Relaxed structures from a DFT study of Si on C's site next to a vacancy of C in SiC (P63mc); 4H polytype, on the C site with 4 Si at 1.89 Å

They can include metastable forms, forms that only their symmetry keeps from distorting, and reference structures, such as a clean host or a free molecule. Many lattices were held, and may come from another functional. Learned potentials proposed many of the starting structures, and made any amorphous part.

A supercell with the defect (78 C and 81 Si atoms, charge +2), relaxed in r2SCAN:
159
Lattice="-6.1558 10.6622 0 7.6948 -2.6655 -10.0772 -12.3116 -5.3311 0" pbc="T T T"
Si -6.155 -5.323 -10.075
Si 4.619 -2.665 -10.074
Si 7.69 -2.659 -10.074
Si -0.003 5.332 -10.076
Si 3.069 5.331 -10.071
C -6.144 -5.306 -8.188
C -3.083 -5.307 -8.189
C -7.668 -2.657 -8.191
C -1.543 -2.658 -8.198
C 1.544 -2.674 -8.193
C 4.617 -2.66 -8.187
C -4.582 -2.6 -8.19
C 0.049 -0.055 -8.198
C -9.247 0.004 -8.183
C -6.191 0.018 -8.195
C 3.091 0.002 -8.189
Si -1.623 2.526 -8.206
C -4.699 2.634 -8.202
C -10.783 2.683 -8.189
C -7.744 2.68 -8.193
C 1.608 2.664 -8.186
C -6.159 5.319 -8.19
C 0.009 5.349 -8.183
C -3.113 5.368 -8.19
Si -4.617 -6.206 -7.562
Si -6.142 -3.529 -7.554
Si -3.08 -3.542 -7.55
Si -7.719 -0.891 -7.552
Si 4.629 -0.882 -7.56
Si -9.262 1.782 -7.56
Si -6.24 1.792 -7.562
Si 3.126 1.78 -7.552
Si -7.712 4.451 -7.561
Si -3.086 7.122 -7.556
Si 0.004 7.125 -7.561
Si 0.029 -3.574 -7.549
Si -1.346 -0.985 -7.472
Si 1.591 -0.931 -7.546
Si -4.686 -0.843 -7.5
Si -3.394 1.478 -7.464
Si 0.212 1.668 -7.459
Si -4.613 4.429 -7.545
Si 1.534 4.44 -7.544
Si -1.568 4.602 -7.478
C -7.698 -6.222 -5.67
C -9.223 -3.554 -5.658
C -6.153 -3.549 -5.666
C -3.08 -3.546 -5.667
C -10.78 -0.893 -5.651
C -7.7 -0.888 -5.661
C 1.544 -0.896 -5.657
C -12.32 1.776 -5.666
C -9.244 1.777 -5.666
C -6.172 1.775 -5.672
C -10.776 4.447 -5.67
C -7.699 4.445 -5.671
C -4.612 4.428 -5.659
C -6.155 7.104 -5.664
C -3.086 7.106 -5.66
C -4.629 -0.89 -5.635
C -1.536 -0.883 -5.649
C -3.121 1.729 -5.611
C 0.043 1.756 -5.597
C -1.547 4.469 -5.608
Si -6.163 -5.331 -5.06
Si -10.784 2.666 -5.065
Si -7.702 2.666 -5.057
Si -1.538 2.658 -5.052
Si -9.236 5.333 -5.057
Si -9.227 -5.33 -5.034
Si -10.747 -2.662 -5.004
Si -7.691 -2.664 -5.034
Si -4.621 -2.671 -5.036
Si -1.541 -2.685 -5.032
Si -12.311 0.007 -5.023
Si -9.239 0.001 -5.044
Si -6.175 0.008 -5.027
Si -3.093 -0.02 -4.982
Si 0.03 -0.001 -4.993
Si -4.643 2.659 -5.017
Si -6.152 5.32 -5.047
Si -3.088 5.338 -5.012
Si -4.615 7.991 -5.026
Si -1.546 7.996 -5.047
C -4.618 -2.657 -3.162
C -9.229 -0.001 -3.151
C -13.861 2.664 -3.153
C -10.784 2.662 -3.169
C -7.681 2.658 -3.175
C -1.542 2.659 -3.155
C -12.327 5.332 -3.174
C -9.235 5.337 -3.167
C -6.146 5.325 -3.166
C -7.693 8.005 -3.161
C -9.239 -5.331 -3.148
C -10.765 -2.66 -3.127
C -7.694 -2.664 -3.147
C -12.313 0.001 -3.138
C -6.155 0 -3.147
C -3.074 -0.014 -3.121
C 0 -0.008 -3.125
C -4.621 2.662 -3.138
C -3.084 5.333 -3.134
C -4.621 7.994 -3.143
Si -10.771 0.871 -2.56
Si -9.217 3.54 -2.614
Si -12.331 3.563 -2.572
Si -10.799 6.234 -2.568
Si -7.668 6.23 -2.562
Si -10.772 -4.439 -2.507
Si -7.705 -4.44 -2.523
Si -12.314 -1.779 -2.515
Si -9.228 -1.777 -2.51
Si -6.157 -1.777 -2.52
Si -3.078 -1.788 -2.508
Si -13.856 0.889 -2.518
Si -7.69 0.887 -2.528
Si -4.617 0.886 -2.509
Si -1.537 0.889 -2.505
Si -15.399 3.556 -2.517
Si -6.153 3.556 -2.523
Si -3.078 3.552 -2.516
Si -4.618 6.219 -2.511
Si -6.154 8.882 -2.505
C -9.206 3.519 -0.718
C -10.814 6.236 -0.697
C -7.66 6.237 -0.685
C -10.778 -4.433 -0.619
C -12.311 -1.762 -0.618
C -9.23 -1.77 -0.616
C -6.156 -1.778 -0.627
C -13.851 0.895 -0.624
C -10.765 0.879 -0.625
C -7.685 0.885 -0.632
C -4.615 0.888 -0.62
C -1.54 0.896 -0.616
C -15.396 3.558 -0.622
C -12.324 3.558 -0.63
C -6.155 3.554 -0.625
C -3.077 3.556 -0.622
C -13.859 6.218 -0.627
C -4.617 6.22 -0.619
C -9.234 8.88 -0.618
C -6.16 8.888 -0.615
Si -10.765 2.672 -0.35
Si -9.236 5.344 -0.276
Si -10.775 -2.657 0.001
Si -7.692 -2.667 -0.003
Si -12.323 0.011 -0.001
Si -9.21 -0.001 -0.013
Si -6.146 -0.007 -0.004
Si -7.672 2.649 -0.022
Si -13.876 2.659 -0.003
Si -4.611 2.665 -0.001
Si -15.405 5.337 -0.001
Si -12.321 5.343 -0.013
Si -6.151 5.329 -0.001
Si -3.079 5.331 -0.001
Si -10.775 7.999 -0.006
